Relaxed structures: SnS on Mo0.75W0.25Se2

In the stack, the two sheets are strained by up to about 3% to share a cell.

The stack (Mo12S18Se32Sn18W4), relaxed in r2SCAN+rVV10:
84
Lattice="11.6805 0 0 0 13.1368 0 0 0 23.6466" pbc="T T F"
Se 3.903 0.001 6.995
Se 9.735 0.001 7.017
Se 0.965 1.644 7.005
Se 6.823 1.64 7.014
Se 3.9 3.285 6.997
Se 9.735 3.285 7.018
Se 0.978 4.926 7.008
Se 6.817 4.925 7.011
Se 3.901 6.568 7.001
Se 9.729 6.568 7.013
Se 0.976 8.211 7.007
Se 6.818 8.212 7.011
Se 3.901 9.851 6.998
Se 9.737 9.852 7.02
Se 0.962 11.493 7.002
Se 6.824 11.496 7.013
Mo 2.913 1.649 8.645
Mo 2.908 11.49 8.641
Mo 11.67 -0.001 8.666
Mo 8.761 1.638 8.676
Mo 5.825 3.281 8.661
W 11.673 3.287 8.664
Mo 2.929 4.921 8.658
Mo 8.755 4.93 8.672
W 5.83 6.57 8.657
Mo 11.667 6.569 8.659
Mo 2.923 8.213 8.656
Mo 8.753 8.205 8.673
W 11.676 9.85 8.665
Mo 5.83 9.856 8.663
Mo 8.761 11.5 8.675
W 5.837 13.135 8.661
Se 9.748 0 10.332
Se 0.979 1.648 10.317
Se 6.812 1.641 10.324
Se 3.894 3.27 10.316
Se 9.743 3.289 10.333
Se 0.99 4.931 10.301
Se 6.803 4.929 10.314
Se 3.905 6.57 10.323
Se 9.734 6.568 10.332
Se 0.987 8.204 10.309
Se 6.805 8.208 10.32
Se 9.744 9.849 10.327
Se 3.89 9.868 10.303
Se 0.978 11.49 10.323
Se 6.815 11.497 10.329
Se 3.887 13.134 10.285
Sn 0.309 0.375 13.677
Sn 4.216 0.383 13.74
Sn 8.083 0.38 13.681
Sn 0.288 4.745 13.718
Sn 4.205 4.778 13.683
Sn 8.116 4.759 13.692
Sn 4.21 9.113 13.704
Sn 8.11 9.139 13.69
Sn 0.296 9.155 13.703
S 10.038 2.13 14.088
S 2.257 2.153 14.078
S 6.153 2.173 14.096
S 2.237 6.526 14.072
S 6.165 6.53 14.075
S 10.047 6.539 14.112
S 2.271 10.903 14.075
S 6.146 10.894 14.086
S 10.035 10.935 14.096
S 4.201 4.341 16.236
S 8.103 4.335 16.24
S 0.308 8.715 16.247
S 8.099 8.714 16.238
S 0.314 13.09 16.231
S 8.088 13.09 16.231
S 0.307 4.328 16.266
S 4.201 8.708 16.258
S 4.206 13.091 16.283
Sn 2.259 2.571 16.637
Sn 6.152 2.579 16.645
Sn 10.041 2.567 16.645
Sn 2.253 6.947 16.634
Sn 6.152 6.95 16.635
Sn 2.254 11.329 16.638
Sn 6.154 11.327 16.644
Sn 10.04 11.337 16.645
Sn 10.042 6.952 16.657
